Relaxed crystal structures

Ti10GaSb6 (P-31m), relaxed in r2SCAN:
{"group": "P-31m", "cell": {"a": 8.099, "c": 5.501}, "sites": [["Ti", "2c", "1/3", "2/3", 0], ["Ti", "2d", "1/3", "2/3", 0.5], ["Ti", "6k", 0.2615, 0, 0.2632], ["Ga", "1a", 0, 0, 0], ["Sb", "6k", 0.3855, 0, 0.7519]]}

Ti2Be3Ga (P63/mmc), relaxed in r2SCAN:
{"group": "P6_3/mmc", "cell": {"a": 4.69, "c": 7.597}, "sites": [["Ti", "4f", "1/3", "2/3", 0.0667], ["Ga", "2a", 0, 0, 0], ["Be", "6h", 0.8226, 0.6452, 0.25]]}

Mg2Ti3Ga2C2 (P-3m1), relaxed in r2SCAN:
{"group": "P-3m1", "cell": {"a": 3.095, "c": 16.128}, "sites": [["Ti", "1a", 0, 0, 0], ["C", "2d", "1/3", "2/3", 0.0799], ["Ti", "2d", "2/3", "1/3", 0.1458], ["Ga", "2c", 0, 0, 0.2805], ["Mg", "2d", "2/3", "1/3", 0.4186]]}

Ti3GaAlC2 (P3m1), relaxed in r2SCAN:
{"group": "P3m1", "cell": {"a": 3.07, "c": 11.696}, "sites": [["Ti", "1a", 0, 0, 0], ["C", "1b", "1/3", "2/3", 0.1107], ["Ti", "1c", "2/3", "1/3", 0.2019], ["Ga", "1a", 0, 0, 0.3904], ["Al", "1a", 0, 0, 0.6056], ["Ti", "1b", "1/3", "2/3", 0.7979], ["C", "1c", "2/3", "1/3", 0.8895]]}

Ti3GaAlC2 (R3m), relaxed in r2SCAN:
{"group": "R3m", "cell": {"a": 3.081, "c": 33.289}, "sites": [["Ti", "3a", 0, 0, 0], ["C", "3a", 0, 0, 0.372], ["Ti", "3a", 0, 0, 0.7377], ["Ga", "3a", 0, 0, 0.1348], ["Al", "3a", 0, 0, 0.8624], ["Ti", "3a", 0, 0, 0.2623], ["C", "3a", 0, 0, 0.6282]]}

Ti12Ga4Sn3C8 (R3m), relaxed in PBEsol:
{"group": "R3m", "cell": {"a": 6.185, "c": 33.714}, "sites": [["Ti", "3a", 0, 0, 0], ["Ti", "9b", 0.4998, 0.5002, -0.0001], ["C", "3a", 0, 0, 0.3704], ["C", "9b", 0.5, 0.5, 0.3708], ["Ti", "3a", 0, 0, 0.7361], ["Ti", "9b", 0.5012, 0.4988, 0.7352], ["Ga", "3a", 0, 0, 0.1301], ["Ga", "9b", 0.5097, 0.4903, 0.1316], ["Sn", "9b", 0.501, 0.499, 0.8627], ["Ti", "3a", 0, 0, 0.2643], ["Ti", "9b", 0.501, 0.499, 0.2648], ["C", "3a", 0, 0, 0.6282], ["C", "9b", 0.4998, 0.5002, 0.6289]]}

Ti8Ga2C4Bi3 (R3m), relaxed in r2SCAN:
{"group": "R3m", "cell": {"a": 6.245, "c": 53.089}, "sites": [["Ga", "3a", 0, 0, 0.3333], ["Ga", "9b", 0.4993, 0.5007, 0.3333], ["Ti", "3a", 0, 0, 0.0407], ["Ti", "9b", 0.4999, 0.5001, 0.0409], ["Ti", "3a", 0, 0, 0.9593], ["Ti", "9b", 0.5, 0.5, 0.959], ["C", "3a", 0, 0, 0.7292], ["C", "9b", 0.5001, 0.4999, 0.7288], ["C", "3a", 0, 0, 0.6041], ["C", "9b", 0.5001, 0.4999, 0.6044], ["Ti", "3a", 0, 0, 0.4165], ["Ti", "9b", 0.5009, 0.4991, 0.4165], ["Ti", "3a", 0, 0, 0.2501], ["Ti", "9b", 0.5008, 0.4992, 0.2501], ["Bi", "9b", 0.5015, 0.4985, 0.1294], ["Bi", "9b", 0.5013, 0.4987, 0.8705]]}

Ti8Ga2C4Bi3 (R3), relaxed in r2SCAN:
{"group": "R3", "cell": {"a": 6.188, "c": 53.255}, "sites": [["Ti", "3a", 0, 0, 0], ["Ti", "3a", 0, 0, 0.0819], ["Ti", "3a", 0, 0, 0.291], ["Ti", "3a", 0, 0, 0.4577], ["Ti", "9b", 0.1607, 0.3341, 0.6242], ["Ti", "9b", 0.1606, 0.8267, 0.7911], ["Ti", "9b", 0.166, 0.3335, 0.3334], ["Ti", "9b", 0.1659, 0.8325, 0.4152], ["Ga", "3a", 0, 0, 0.3743], ["Ga", "9b", 0.0009, 0.5005, 0.3743], ["C", "3a", 0, 0, 0.6449], ["C", "3a", 0, 0, 0.7704], ["C", "9b", 0.1635, 0.3342, 0.1032], ["C", "9b", 0.1635, 0.8293, 0.9787], ["Bi", "9b", 0.0125, 0.3993, 0.1709], ["Bi", "9b", 0.0142, 0.6157, 0.911]]}

Ti8Ga2C4Sb3 (R3m), relaxed in r2SCAN:
{"group": "R3m", "cell": {"a": 6.188, "c": 52.38}, "sites": [["Ti", "3a", 0, 0, 0], ["Ti", "3a", 0, 0, 0.0829], ["Ti", "3a", 0, 0, 0.2899], ["Ti", "3a", 0, 0, 0.4598], ["Ti", "9b", 0.1665, 0.8335, 0.3332], ["Ti", "9b", 0.1664, 0.8336, 0.4164], ["Ti", "9b", 0.1671, 0.8329, 0.6233], ["Ti", "9b", 0.1671, 0.8329, 0.793], ["Ga", "3a", 0, 0, 0.3748], ["Ga", "9b", 0.1662, 0.8338, 0.7081], ["C", "3a", 0, 0, 0.6446], ["C", "3a", 0, 0, 0.7716], ["C", "9b", 0.1669, 0.8331, 0.1047], ["C", "9b", 0.1668, 0.8332, 0.9782], ["Sb", "9b", 0.1693, 0.8307, 0.245], ["Sb", "9b", 0.1697, 0.8303, 0.5045]]}

Ti8Ga2Sb3N4 (R3), relaxed in PBEsol:
{"group": "R3", "cell": {"a": 5.981, "c": 50.906}, "sites": [["Ga", "3a", 0, 0, 0.3333], ["Ga", "9b", 0.5008, 0.499, 0.3333], ["Ti", "3a", 0, 0, 0.0424], ["Ti", "9b", 0.4994, 0.4991, 0.0421], ["Ti", "3a", 0, 0, 0.9575], ["Ti", "9b", 0.501, 0.5005, 0.9578], ["N", "3a", 0, 0, 0.7317], ["N", "9b", 0.5049, 0.5037, 0.7311], ["N", "3a", 0, 0, 0.6015], ["N", "9b", 0.4963, 0.4953, 0.6022], ["Ti", "3a", 0, 0, 0.4202], ["Ti", "9b", 0.4917, 0.4901, 0.4202], ["Ti", "3a", 0, 0, 0.2465], ["Ti", "9b", 0.5101, 0.5083, 0.2464], ["Sb", "9b", 0.007, 0.4161, 0.1326], ["Sb", "9b", 0.0103, 0.5945, 0.8673]]}
